Relaxed surfaces of Zn12CdMg11O24 (Pm)

Miller indices refer to the conventional cell with roughly a = 7.6 Å, b = 9.8 Å, c = 7.6 Å, beta = 95.0°. A slab's termination, or an adsorbate's site, needn't be the most stable one. Unless it was free, the lattice is the bulk crystal's, which may come from another functional.

A (10-1) slab (2 Cd, 22 Mg, 48 O and 24 Zn atoms), relaxed in r2SCAN+rVV10 with the first 48 atoms held:
96
Lattice="9.8129 0 0 0 10.3293 0 0 0 23.8491" pbc="T T F"
O 1.609 0.614 10.043
O 8.204 0.614 10.043
O 4.906 0.548 10.088
Mg 4.906 2.52 10.133
Mg 1.632 2.582 10.098
Mg 8.181 2.582 10.098
O 1.632 5.767 10.059
O 8.181 5.767 10.059
Mg 1.628 7.742 10.098
Mg 8.185 7.742 10.098
Mg 4.906 7.802 10.125
O 4.906 5.845 10.244
Zn 0 0 11.02
O 0 3.176 11.008
O 3.273 3.175 10.99
O 6.539 3.175 10.99
Zn 0 5.164 11.014
Zn 3.245 5.157 11.035
Zn 6.568 5.157 11.035
O 0 8.337 11.01
O 3.248 8.342 11.02
O 6.565 8.342 11.02
Zn 3.23 10.323 10.983
Zn 6.582 10.323 10.983
O 3.126 0.667 12.814
O 6.687 0.667 12.814
O 0 0.588 12.896
Zn 0 2.571 12.888
Zn 3.252 2.639 12.891
Zn 6.56 2.639 12.891
O 3.242 5.712 12.921
O 6.571 5.712 12.921
O 0 5.766 12.885
Zn 3.234 7.695 12.88
Zn 6.579 7.695 12.88
Zn 0 7.752 12.89
O 4.906 3.188 13.848
Mg 1.607 5.157 13.812
Mg 4.906 5.184 13.808
Mg 8.206 5.157 13.812
O 4.906 8.12 13.846
O 1.633 8.352 13.846
O 8.179 8.352 13.846
Mg 1.609 10.324 13.811
Cd 4.906 10.311 13.811
Mg 8.203 10.324 13.811
O 1.615 3.193 13.856
O 8.198 3.193 13.856
O 3.124 5.886 7.16
O 6.689 5.886 7.16
O 3.255 0.514 7.333
O 6.558 0.514 7.333
O 0 0.659 7.311
O 0 5.728 7.34
Zn 3.234 2.335 7.543
Zn 6.578 2.335 7.543
Zn 0 2.476 7.541
Zn 0 7.543 7.542
Zn 3.248 7.685 7.514
Zn 6.565 7.685 7.514
Mg 1.595 0 8.121
Mg 8.218 0 8.121
Mg 1.638 5.174 8.118
Cd 4.906 5.201 8.06
Mg 8.175 5.174 8.118
Mg 4.906 10.325 8.139
O 4.906 3.013 8.206
O 1.66 3.209 8.199
O 8.153 3.209 8.199
O 1.595 8.379 8.22
O 4.906 8.36 8.217
O 8.218 8.379 8.22
O 1.642 0.617 15.705
O 8.171 0.617 15.705
O 1.613 5.795 15.702
O 4.906 5.755 15.727
O 8.2 5.795 15.702
Mg 1.635 2.582 15.785
Mg 4.906 2.632 15.821
Mg 8.178 2.582 15.785
Mg 4.906 7.71 15.815
Mg 1.628 7.756 15.78
Mg 8.184 7.756 15.78
O 4.906 0.682 15.94
Zn 0 4.988 16.372
Zn 3.247 5.022 16.357
Zn 6.566 5.022 16.357
Zn 0 10.186 16.364
Zn 3.261 10.169 16.414
Zn 6.552 10.169 16.414
O 0 3.169 16.579
O 3.251 3.206 16.574
O 6.561 3.206 16.574
O 3.269 8.341 16.56
O 6.544 8.341 16.56
O 0 8.366 16.569

A (11-1) slab (3 Cd, 33 Mg, 72 O and 36 Zn atoms), relaxed in r2SCAN+rVV10 with the first 64 atoms held:
144
Lattice="10.3293 0 0 5.1634 11.3101 0 0 0 29.0501" pbc="T T F"
O 4.552 6.664 12.042
Zn 2.527 1.031 12.096
O 9.783 1.026 12.127
Zn 7.8 1.052 12.095
O 4.499 1.179 12.092
Zn 5.166 4.783 12.09
O 7.158 4.788 12.081
Zn 10.331 4.786 12.085
O 12.319 4.789 12.08
Mg 7.753 6.653 12.099
O 9.728 6.677 12.067
Mg 12.913 6.658 12.101
Mg 5.145 10.45 12.069
O 7.142 10.43 12.103
Cd 10.348 10.449 12.072
O 12.538 10.431 12.102
O 1.973 1.972 13.747
Mg 5.172 1.999 13.711
O 7.143 1.961 13.73
Mg 10.338 2.001 13.713
Zn 2.595 3.854 13.71
O 4.578 3.85 13.717
Zn 7.743 3.853 13.713
O 9.73 3.856 13.707
Zn 5.172 7.604 13.664
O 7.154 7.601 13.705
Zn 10.338 7.591 13.716
O 12.32 7.638 13.691
O 4.618 9.504 13.72
Mg 7.693 9.485 13.753
Mg 12.975 9.481 13.76
O 9.65 9.426 13.857
O 4.499 6.603 15.2
O 4.565 1.049 15.323
O 9.718 1.077 15.322
Mg 5.172 4.792 15.312
Mg 10.338 4.789 15.311
Zn 7.8 6.664 15.312
Zn 12.857 6.674 15.331
Zn 5.172 10.512 15.331
O 12.32 10.472 15.315
Mg 2.59 1.033 15.36
Mg 7.75 1.029 15.358
O 7.143 4.795 15.354
O 12.303 4.774 15.353
O 9.783 6.65 15.351
O 7.154 10.479 15.354
Zn 10.338 10.474 15.369
O 4.565 3.881 16.946
O 9.718 3.868 16.921
Mg 10.311 7.654 16.949
O 1.995 1.992 16.96
Zn 5.168 1.99 16.964
O 7.155 1.993 16.959
Zn 10.332 1.987 16.969
Mg 2.59 3.857 16.979
Mg 7.75 3.861 16.981
O 7.375 7.635 16.982
O 12.308 7.634 16.983
Cd 5.185 7.652 16.951
O 9.783 9.539 17.006
Zn 12.857 9.544 16.976
Zn 7.8 9.566 16.974
O 4.499 9.693 16.971
Cd 10.473 2.055 7.125
O 9.604 3.944 7.138
O 2.231 1.903 7.171
O 4.615 3.825 7.238
O 7.074 1.919 7.266
Mg 5.191 2.035 7.296
Zn 7.797 3.618 7.441
Zn 2.788 3.676 7.477
Mg 10.299 4.827 8.714
Mg 5.183 4.868 8.744
Mg 2.608 0.902 8.803
Mg 7.714 0.92 8.794
O 4.574 0.983 8.824
O 12.271 4.755 8.832
O 9.675 0.964 8.867
O 7.138 4.784 8.871
O 9.73 6.633 8.869
O 4.526 6.66 8.863
O 7.113 10.416 8.851
O 12.298 10.401 8.882
Zn 7.907 6.532 9.089
Zn 13.034 6.513 9.084
Zn 10.463 10.54 9.073
Zn 5.286 10.558 9.099
O 9.642 9.386 10.325
O 1.984 1.931 10.41
O 4.556 3.887 10.412
O 9.735 3.851 10.417
Mg 5.163 7.589 10.398
Mg 10.338 7.575 10.398
Zn 7.683 9.477 10.416
Zn 12.95 9.461 10.401
O 7.159 1.935 10.451
Zn 5.176 2.027 10.453
Zn 10.331 1.982 10.476
Mg 2.576 3.795 10.493
Mg 7.753 3.801 10.495
O 7.118 7.577 10.487
O 12.293 7.59 10.487
O 4.59 9.453 10.483
Zn 2.586 1.031 18.586
Zn 7.759 1.026 18.582
O 4.572 1.083 18.619
O 9.743 1.107 18.637
Zn 5.164 4.775 18.646
O 7.14 4.83 18.564
Zn 10.32 4.796 18.6
O 12.293 4.808 18.562
O 9.756 6.693 18.577
O 7.149 10.471 18.624
Mg 10.333 10.53 18.59
O 12.308 10.477 18.648
Mg 5.166 10.552 18.581
O 4.48 6.616 18.735
Mg 7.801 6.679 18.662
Mg 12.862 6.686 18.658
Zn 2.723 3.742 19.942
Zn 7.874 3.734 19.942
Zn 5.306 7.773 20.001
Zn 10.459 7.796 19.974
O 4.549 3.869 20.207
O 9.702 3.912 20.176
O 7.141 7.661 20.151
O 12.284 7.67 20.181
O 4.554 9.536 20.2
O 9.7 9.541 20.214
O 1.968 2.01 20.267
O 7.13 2.006 20.262
Mg 5.16 2.062 20.277
Mg 10.328 2.103 20.281
Mg 7.734 9.471 20.308
Mg 12.915 9.466 20.317
Zn 5.288 10.697 21.592
Zn 10.469 10.672 21.606
Mg 2.669 0.938 21.739
Mg 7.831 0.945 21.74
O 4.542 1.047 21.804
O 9.703 1.076 21.801
O 7.118 10.514 21.804
O 12.302 10.512 21.815

A (13-1) slab (4 Cd, 44 Mg, 96 O and 48 Zn atoms), relaxed in r2SCAN+rVV10 with the first 96 atoms held:
192
Lattice="10.3293 0 0 5.1609 19.5176 0 0 0 23.9432" pbc="T T F"
Zn 10.335 0.032 10.017
Mg 5.167 16.29 10.038
Mg 10.333 16.287 10.036
O 1.988 0.009 10.051
O 7.154 0.048 10.058
O 1.976 3.259 10.079
Cd 5.182 3.291 10.061
O 7.373 3.261 10.078
Mg 10.308 3.293 10.059
O 7.151 6.538 10.091
Zn 10.335 6.526 10.102
O 1.989 6.551 10.054
Zn 5.169 6.578 10.088
Mg 5.17 9.81 10.086
O 7.134 9.768 10.101
Mg 10.333 9.81 10.083
O 12.304 9.767 10.08
Zn 5.163 13.037 10.068
O 7.15 13.042 10.065
Zn 10.327 13.032 10.071
O 12.319 13.041 10.066
O 7.138 16.271 10.077
O 12.298 16.254 10.066
Zn 10.333 19.511 10.056
O 14.823 17.914 10.848
Mg 2.527 1.616 11.035
Mg 7.81 1.609 11.039
O 9.782 1.649 11.016
Zn 2.525 4.918 11.028
Zn 7.797 4.937 11.038
Mg 2.581 8.147 11.024
Mg 7.751 8.149 11.028
O 4.55 8.206 11.017
O 9.726 8.181 11.004
O 4.561 11.42 11.009
Zn 7.756 11.418 11.01
O 9.739 11.41 11.014
Zn 12.904 11.415 11.011
Mg 7.745 14.649 11.018
Mg 12.914 14.647 11.015
O 4.56 14.684 10.999
O 9.713 14.685 10.97
Zn 7.795 17.912 10.974
O 9.778 17.88 11.001
Zn 12.852 17.911 10.996
O 4.484 1.513 11.095
O 9.78 4.898 11.052
O 4.497 5.048 11.098
Zn 10.333 14.688 12.845
O 1.988 1.676 12.918
Zn 5.172 1.665 12.929
O 7.154 1.69 12.881
Zn 10.335 1.717 12.915
O 1.971 4.907 12.928
Mg 5.169 4.949 12.911
O 7.141 4.906 12.908
Mg 10.336 4.949 12.914
Zn 5.163 8.171 12.898
O 7.156 8.179 12.894
Zn 10.329 8.176 12.896
O 12.316 8.181 12.893
Mg 5.17 11.426 12.864
O 7.134 11.393 12.893
Mg 10.333 11.428 12.866
O 12.304 11.41 12.904
Zn 5.17 14.65 12.884
O 7.152 14.704 12.885
O 12.315 14.665 12.879
Cd 5.179 17.947 12.888
O 7.37 17.917 12.906
Mg 10.306 17.95 12.887
O 12.303 17.916 12.907
O 9.66 13.053 13.675
O 4.562 3.32 13.832
O 9.716 3.345 13.844
O 4.575 6.549 13.842
Zn 2.592 6.556 13.837
Zn 7.741 6.554 13.839
O 9.727 6.559 13.836
O 4.55 9.824 13.798
Mg 7.751 9.786 13.842
O 9.726 9.822 13.826
Mg 12.91 9.788 13.846
O 4.614 13.019 13.829
Zn 7.688 13.049 13.823
Zn 12.961 13.05 13.802
O 9.779 16.305 13.843
O 4.617 0.037 13.88
Zn 2.634 0.076 13.865
Zn 7.691 0.056 13.856
O 9.662 0.187 13.926
Mg 2.587 3.288 13.856
Mg 7.747 3.286 13.852
O 4.482 16.169 13.922
Mg 7.807 16.265 13.866
Mg 12.854 16.272 13.863
O 1.976 1.614 7.286
Mg 5.235 1.637 7.32
O 7.108 1.627 7.3
Mg 10.438 1.653 7.342
O 1.868 4.923 7.292
O 7.254 4.914 7.297
O 2.567 8.132 7.276
Cd 10.788 8.19 7.311
O 7.237 11.411 7.305
O 12.209 11.401 7.304
O 7.107 14.638 7.304
O 12.311 14.636 7.293
O 7.138 17.91 7.297
O 12.308 17.914 7.304
O 6.827 8.147 7.357
Mg 4.905 8.165 7.39
Mg 5.235 14.662 7.366
Mg 10.441 14.691 7.367
Zn 5.43 4.864 7.519
Zn 10.369 4.929 7.584
Zn 5.424 11.445 7.591
Zn 10.376 11.425 7.586
Zn 5.313 17.912 7.574
Zn 10.486 17.914 7.576
O 4.484 3.276 7.942
Mg 2.578 0.009 8.136
Mg 7.738 0.022 8.138
O 9.703 0.054 8.11
Zn 7.753 3.239 8.082
Zn 2.495 3.274 8.068
Mg 7.667 6.609 8.134
Zn 7.641 9.69 8.09
O 4.532 13.049 8.15
Mg 12.888 13.013 8.134
Zn 7.702 16.265 8.103
Zn 12.885 16.269 8.11
O 4.543 0.042 8.151
O 9.745 3.233 8.162
Mg 2.662 6.397 8.194
O 4.591 6.418 8.217
O 9.659 6.581 8.201
O 9.665 9.779 8.203
Zn 2.625 9.896 8.184
O 4.573 9.888 8.235
Mg 7.751 13.051 8.156
O 9.709 13.107 8.165
O 4.551 16.268 8.152
O 9.709 16.28 8.154
O 1.967 3.313 15.739
O 7.134 3.297 15.734
O 1.956 6.507 15.741
Mg 10.323 6.528 15.748
Zn 5.14 9.745 15.736
O 7.115 9.735 15.696
O 12.304 9.861 15.748
Mg 5.172 13.09 15.745
O 7.135 13.061 15.735
O 7.138 16.336 15.72
O 1.956 0.031 15.755
O 7.128 0.03 15.783
Mg 5.167 0.073 15.799
Mg 10.321 0.082 15.805
Zn 5.134 3.317 15.798
Zn 10.292 3.315 15.809
O 7.119 6.529 15.753
Mg 5.15 6.57 15.767
Zn 10.277 9.822 15.81
Cd 10.287 13.018 15.838
O 12.502 13.005 15.768
Zn 5.146 16.316 15.836
O 12.291 16.304 15.768
Zn 10.291 16.354 15.825
Zn 2.733 1.677 16.34
Zn 7.925 1.674 16.346
Zn 2.667 8.175 16.324
Zn 7.962 8.156 16.32
Zn 7.869 14.694 16.382
Zn 13.14 14.713 16.358
Mg 2.687 4.909 16.526
Mg 7.821 4.909 16.523
Mg 13.194 11.382 16.527
Mg 7.837 17.932 16.523
Mg 13.004 17.923 16.527
O 4.552 1.69 16.626
O 9.691 4.941 16.602
O 4.557 4.95 16.599
O 9.778 8.145 16.604
O 4.493 8.17 16.599
O 4.75 11.419 16.607
Mg 7.619 11.377 16.561
O 9.704 17.987 16.619
O 14.876 17.961 16.591
O 9.738 1.692 16.674
O 4.627 14.673 16.687
O 9.495 11.281 16.754
O 9.662 14.825 16.801

A (12-1) slab (3 Cd, 33 Mg, 72 O and 36 Zn atoms), relaxed in r2SCAN+rVV10 with the first 56 atoms held:
144
Lattice="10.3293 0 0 -0.0025 14.9265 0 0 0 25.5031" pbc="T T F"
Mg 2.584 0.419 10.915
Mg 7.753 0.422 10.919
O 9.728 0.449 10.889
O 4.552 0.476 10.897
O 1.976 10.368 10.913
Cd 5.182 10.395 10.889
O 7.373 10.369 10.912
Mg 10.308 10.397 10.887
Zn 0.006 7.187 11.464
O 1.988 7.17 11.502
Zn 5.172 7.157 11.509
O 7.154 7.21 11.501
Zn 2.525 12.176 11.531
Zn 7.797 12.196 11.537
O 9.78 12.161 11.558
O 4.497 12.317 11.575
Mg 0.006 3.99 12.102
O 1.978 3.979 12.143
Mg 5.172 3.987 12.101
O 7.137 3.96 12.135
O 9.782 8.963 12.138
O 4.484 8.845 12.241
Mg 2.527 8.935 12.163
Mg 7.81 8.929 12.168
O 9.662 5.739 12.589
Zn 0.002 0.802 12.747
O 1.989 0.806 12.744
O 7.158 0.805 12.745
O 4.617 5.734 12.746
Zn 2.634 5.76 12.714
Zn 7.691 5.763 12.735
Zn 5.166 0.798 12.751
O 4.552 2.591 13.321
O 9.728 2.595 13.349
Mg 2.584 2.565 13.375
Mg 7.753 2.562 13.372
O 1.971 12.525 13.399
O 7.141 12.52 13.379
Mg 0.006 12.563 13.376
Mg 5.169 12.563 13.373
Zn 5.172 9.342 14.013
Zn 0.006 9.39 13.99
O 1.988 9.351 14.001
O 7.154 9.357 13.962
Zn 2.592 14.317 13.979
O 4.575 14.31 13.985
Zn 7.741 14.315 13.981
O 9.727 14.319 13.977
O 2.209 6.131 14.609
O 7.142 6.13 14.61
Cd 0.019 6.157 14.586
Mg 5.145 6.16 14.584
Mg 2.587 11.111 14.616
O 4.562 11.138 14.587
Mg 7.747 11.108 14.612
O 9.716 11.165 14.594
O 2.255 14.657 7.166
Cd 0.168 14.827 7.186
O 7.07 14.646 7.258
Mg 5.183 14.741 7.33
O 9.612 1.674 7.827
O 4.614 1.529 7.875
O 7.15 11.448 7.87
O 1.95 11.466 7.854
Zn 7.793 1.27 7.986
Zn 2.779 1.319 8.051
Zn 5.321 11.513 8.107
Zn 0.132 11.53 8.15
Mg 2.615 13.171 8.392
O 4.579 13.241 8.429
Mg 7.72 13.202 8.381
O 1.947 8.215 8.492
Mg 5.254 8.25 8.513
O 7.127 8.234 8.498
Mg 0.08 8.269 8.533
O 9.682 13.228 8.463
O 4.487 9.97 8.824
Zn 2.502 9.982 8.945
Zn 7.746 9.981 8.943
O 9.744 9.996 9.024
O 1.967 5.039 9.096
O 7.124 5.051 9.108
Zn 0.132 5.087 9.344
Zn 5.293 5.087 9.355
Mg 10.297 1.889 9.622
Mg 2.569 6.798 9.613
O 4.542 6.835 9.621
Mg 7.732 6.806 9.621
O 9.699 6.828 9.589
O 1.939 1.839 9.691
Mg 5.196 1.902 9.658
O 7.148 1.853 9.729
O 1.988 13.599 10.246
Zn 2.559 3.645 10.254
O 4.534 3.625 10.295
O 9.722 3.619 10.292
Zn 7.751 3.657 10.253
Zn 0.012 13.602 10.329
Zn 5.189 13.645 10.316
O 7.164 13.587 10.282
Zn 5.153 2.904 15.214
O 7.126 2.923 15.184
Zn 10.325 2.872 15.246
O 1.974 2.951 15.19
Zn 2.656 7.941 15.199
Zn 7.704 7.915 15.198
O 4.631 7.926 15.285
O 9.67 8.085 15.304
O 4.605 4.705 15.805
O 9.64 4.58 15.916
Mg 2.645 4.657 15.878
Mg 7.686 4.663 15.881
O 1.957 14.656 15.861
Mg 5.152 14.697 15.871
O 7.121 14.656 15.864
Mg 10.316 14.673 15.867
Zn 2.713 1.47 16.13
Zn 7.895 1.471 16.131
O 4.542 1.522 16.382
O 9.721 1.484 16.407
O 1.969 11.488 16.46
Zn 5.133 11.51 16.524
O 7.136 11.478 16.459
Zn 10.293 11.505 16.532
Mg 2.671 13.214 16.925
Mg 7.832 13.21 16.925
O 4.543 13.266 16.986
O 9.703 13.259 16.994
O 1.97 8.258 17.094
O 7.138 8.253 17.135
Mg 5.171 8.323 17.173
Mg 0.004 8.35 17.164
Zn 2.734 9.986 17.353
Zn 7.912 9.98 17.36
Zn 0.121 5.282 17.51
Zn 5.273 5.34 17.514
O 1.97 5.086 17.619
O 7.112 5.108 17.658
O 4.553 10.069 17.651
O 9.726 10.086 17.695
Mg 2.645 6.761 18.145
Mg 7.865 6.756 18.152
O 9.743 6.852 18.248
O 4.516 6.865 18.273

A (12-1) slab (3 Cd, 33 Mg, 72 O and 36 Zn atoms), relaxed in r2SCAN+rVV10 with the first 56 atoms held:
144
Lattice="10.3293 0 0 -0.0025 14.9265 0 0 0 25.4732" pbc="T T F"
O 9.716 6.829 10.835
O 1.978 1.831 10.892
O 7.137 1.836 10.912
Mg 0.006 1.874 10.887
Mg 5.172 1.875 10.89
Mg 2.587 6.8 10.885
O 4.562 6.832 10.863
Mg 7.747 6.803 10.889
Zn 2.577 3.626 11.495
O 4.564 3.63 11.491
Zn 7.758 3.628 11.493
O 9.741 3.621 11.498
Zn 0.006 13.579 11.527
O 1.989 13.595 11.476
Zn 5.169 13.628 11.504
O 7.151 13.589 11.515
Mg 2.584 0.419 12.126
Mg 7.753 0.422 12.13
O 9.728 0.449 12.1
O 4.552 0.476 12.108
O 1.976 10.368 12.124
Cd 5.182 10.395 12.1
O 7.373 10.369 12.123
Mg 10.308 10.397 12.098
Zn 0.006 7.187 12.675
O 1.988 7.17 12.713
Zn 5.172 7.157 12.72
O 7.154 7.21 12.712
Zn 2.525 12.176 12.742
Zn 7.797 12.196 12.748
O 9.78 12.161 12.769
O 4.497 12.317 12.786
Mg 0.006 3.99 13.313
Mg 5.172 3.987 13.312
O 7.137 3.96 13.346
O 9.782 8.963 13.349
O 1.978 3.979 13.354
Mg 2.527 8.935 13.374
Mg 7.81 8.929 13.379
O 4.484 8.845 13.452
O 9.662 5.739 13.8
Zn 2.634 5.76 13.925
Zn 7.691 5.763 13.946
Zn 0.002 0.802 13.958
O 1.989 0.806 13.955
Zn 5.166 0.798 13.962
O 7.158 0.805 13.956
O 4.617 5.734 13.957
O 4.552 2.591 14.532
Mg 2.584 2.565 14.586
Mg 7.753 2.562 14.583
O 9.728 2.595 14.56
O 1.971 12.525 14.61
O 7.141 12.52 14.589
Mg 0.006 12.563 14.587
Mg 5.169 12.563 14.584
O 1.954 6.095 7.211
O 7.129 6.098 7.226
Mg 0.082 6.224 7.303
Mg 5.253 6.172 7.29
O 1.885 2.896 7.846
O 7.219 2.91 7.85
O 4.546 7.833 7.799
O 9.698 7.889 7.814
Zn 2.709 7.624 7.977
Zn 7.861 7.643 7.979
Zn 0.056 3.007 8.138
Zn 5.404 3.016 8.132
Mg 2.563 4.632 8.333
O 4.542 4.706 8.36
Mg 7.761 4.665 8.371
O 9.72 4.764 8.387
O 2.539 14.614 8.444
O 6.846 14.642 8.529
Cd 0.429 14.677 8.467
Mg 4.926 14.671 8.553
Zn 7.645 1.379 8.951
O 9.668 1.497 9.046
Zn 2.622 1.584 9.003
O 4.575 1.589 9.058
O 7.216 11.442 9.072
O 1.884 11.452 9.07
Zn 5.386 11.434 9.292
Zn 0.05 11.499 9.334
Mg 5.163 8.24 9.568
Mg 0.004 8.261 9.586
O 9.659 13.24 9.649
Mg 7.664 13.263 9.577
O 1.963 8.213 9.67
O 7.126 8.235 9.679
Mg 2.655 13.092 9.67
O 4.587 13.118 9.693
O 4.475 9.977 10.085
O 2.004 5.036 10.232
O 7.151 5.047 10.246
Zn 2.51 10.034 10.198
Zn 7.784 10.019 10.203
Zn 0.023 5.064 10.301
Zn 5.169 5.057 10.28
O 9.753 9.982 10.278
O 1.962 9.319 15.206
O 7.137 9.347 15.154
Zn 10.316 9.329 15.242
Zn 2.613 14.291 15.156
O 4.588 14.324 15.237
Zn 7.749 14.296 15.164
O 9.732 14.317 15.211
Zn 5.172 9.31 15.265
O 7.139 6.148 15.827
Mg 5.17 6.173 15.831
Mg 2.581 11.068 15.839
O 4.545 11.111 15.76
Mg 7.753 11.073 15.833
O 9.713 11.133 15.764
O 2.17 6.1 15.864
Cd 10.282 6.137 15.937
Zn 2.795 7.899 16.14
Zn 7.844 7.894 16.172
O 7.12 2.863 16.415
O 1.979 2.985 16.44
Zn 5.141 2.884 16.456
Zn 10.281 2.965 16.514
O 4.62 7.914 16.454
O 9.649 8.1 16.544
Mg 2.852 4.638 16.914
Mg 7.631 4.641 16.947
O 4.737 4.692 16.982
O 9.507 4.586 17.148
O 1.968 14.605 17.068
O 7.134 14.621 17.089
Mg 0.003 14.659 17.096
Mg 5.16 14.705 17.126
Zn 2.673 1.426 17.316
Zn 7.95 1.41 17.321
Zn 0.124 11.667 17.476
Zn 5.28 11.699 17.463
O 4.498 1.507 17.613
O 9.768 1.474 17.614
O 1.968 11.456 17.616
O 7.118 11.462 17.601
Mg 2.668 13.125 18.129
Mg 7.833 13.122 18.125
O 4.542 13.232 18.231
O 9.709 13.209 18.224

A (11-1) slab (3 Cd, 33 Mg, 72 O and 36 Zn atoms), relaxed in r2SCAN+rVV10 with the first 48 atoms held:
144
Lattice="10.3293 0 0 5.1634 11.3101 0 0 0 27.481" pbc="T T F"
O 1.988 1.884 12.11
Zn 5.172 1.873 12.122
O 7.154 1.921 12.096
Zn 10.335 1.887 12.069
O 9.782 3.786 12.126
Mg 5.169 7.592 12.116
O 7.141 7.553 12.135
Mg 10.336 7.593 12.119
O 4.575 9.443 12.123
Zn 7.741 9.446 12.118
O 9.727 9.449 12.113
Zn 12.922 9.447 12.115
Mg 2.527 3.767 12.159
Mg 7.81 3.763 12.165
O 12.3 7.564 12.153
O 4.484 3.708 12.262
O 9.662 0.886 13.606
Zn 2.634 0.947 13.717
Zn 7.691 0.957 13.736
O 7.154 4.755 13.72
Zn 10.335 4.795 13.736
O 4.562 6.641 13.729
O 9.716 6.67 13.727
Mg 5.169 10.384 13.717
Mg 10.336 10.381 13.717
O 4.617 0.933 13.756
Zn 5.172 4.757 13.774
O 12.317 4.761 13.759
Mg 7.747 6.622 13.763
Mg 12.917 6.626 13.765
O 7.141 10.388 13.76
O 12.3 10.367 13.759
O 9.716 9.461 15.327
O 2.209 1.917 15.387
Mg 5.145 1.936 15.354
O 7.142 1.916 15.388
Cd 10.348 1.935 15.356
Zn 2.634 3.849 15.38
O 4.617 3.822 15.412
Zn 7.691 3.827 15.381
O 9.662 3.975 15.376
Zn 5.166 7.582 15.369
O 7.153 7.585 15.364
Zn 10.329 7.58 15.374
O 12.322 7.584 15.366
Mg 12.917 9.45 15.384
O 4.562 9.473 15.352
Mg 7.747 9.454 15.386
O 9.694 0.9 7.249
O 12.268 4.762 7.247
O 4.567 6.657 7.248
O 4.544 0.838 7.253
O 7.128 4.738 7.272
O 9.681 6.68 7.253
O 7.115 10.304 7.296
O 12.287 10.301 7.3
Mg 10.402 10.403 7.346
Mg 5.235 10.465 7.346
Zn 5.279 4.925 7.446
Mg 7.805 6.495 7.411
Mg 13.015 6.488 7.404
Zn 2.705 0.705 7.49
Zn 7.859 0.706 7.488
Zn 10.432 4.975 7.482
Mg 5.167 1.869 8.749
O 4.491 3.69 8.676
Mg 10.329 1.907 8.76
Zn 2.522 3.744 8.776
Zn 7.788 3.732 8.773
O 9.767 3.78 8.845
O 1.964 1.856 8.868
O 7.137 1.875 8.868
O 7.144 7.535 8.898
O 12.306 7.537 8.863
Zn 5.163 7.598 8.85
Zn 10.326 7.567 8.867
Mg 7.736 9.395 8.895
O 9.71 9.431 8.878
Mg 12.911 9.391 8.896
O 4.551 9.463 8.859
O 9.725 0.981 10.426
Mg 2.589 0.947 10.511
O 4.572 0.986 10.455
Mg 7.749 0.952 10.513
Cd 5.179 4.704 10.479
O 7.369 4.694 10.497
Mg 10.315 4.725 10.489
O 12.315 4.693 10.495
Zn 7.793 6.617 10.525
O 9.778 6.616 10.517
Zn 12.858 6.597 10.52
O 4.498 6.756 10.498
Zn 5.16 10.405 10.505
O 7.151 10.385 10.497
Zn 10.329 10.403 10.5
O 12.318 10.386 10.496
Mg 2.654 0.963 17.019
O 4.628 0.999 17.024
Mg 7.683 0.971 17.018
O 7.145 4.748 17.041
O 12.314 4.743 17.019
Mg 5.174 4.79 16.991
Mg 10.335 4.802 16.987
Zn 7.757 6.633 16.985
Zn 12.908 6.635 16.988
O 4.567 6.655 16.995
O 9.742 6.668 17.009
Zn 5.175 10.407 16.99
O 7.158 10.429 16.976
Zn 10.325 10.407 16.958
O 12.306 10.396 16.99
O 9.646 0.927 17.155
O 1.995 1.935 18.59
O 9.716 3.832 18.6
O 4.552 3.854 18.608
Mg 5.168 7.613 18.611
O 7.136 7.581 18.622
Mg 10.325 7.638 18.619
O 12.3 7.597 18.629
O 4.593 9.464 18.621
Zn 7.712 9.463 18.631
O 9.688 9.469 18.563
Zn 12.945 9.451 18.603
O 7.12 1.927 18.66
Zn 5.136 1.979 18.709
Zn 10.355 1.969 18.715
Mg 2.585 3.8 18.688
Mg 7.744 3.797 18.697
Zn 2.625 0.785 20.022
Zn 7.959 0.842 19.991
Zn 5.286 4.979 20.011
Zn 10.44 4.985 19.992
Mg 7.822 6.564 20.13
Mg 12.986 6.565 20.13
Mg 5.191 10.521 20.129
O 7.129 4.811 20.212
O 12.281 4.816 20.193
O 4.54 6.69 20.198
O 9.705 6.698 20.198
O 7.088 10.372 20.233
O 9.789 1.016 20.294
O 4.432 1.18 20.33
O 12.569 10.358 20.306
Cd 10.471 10.586 20.255
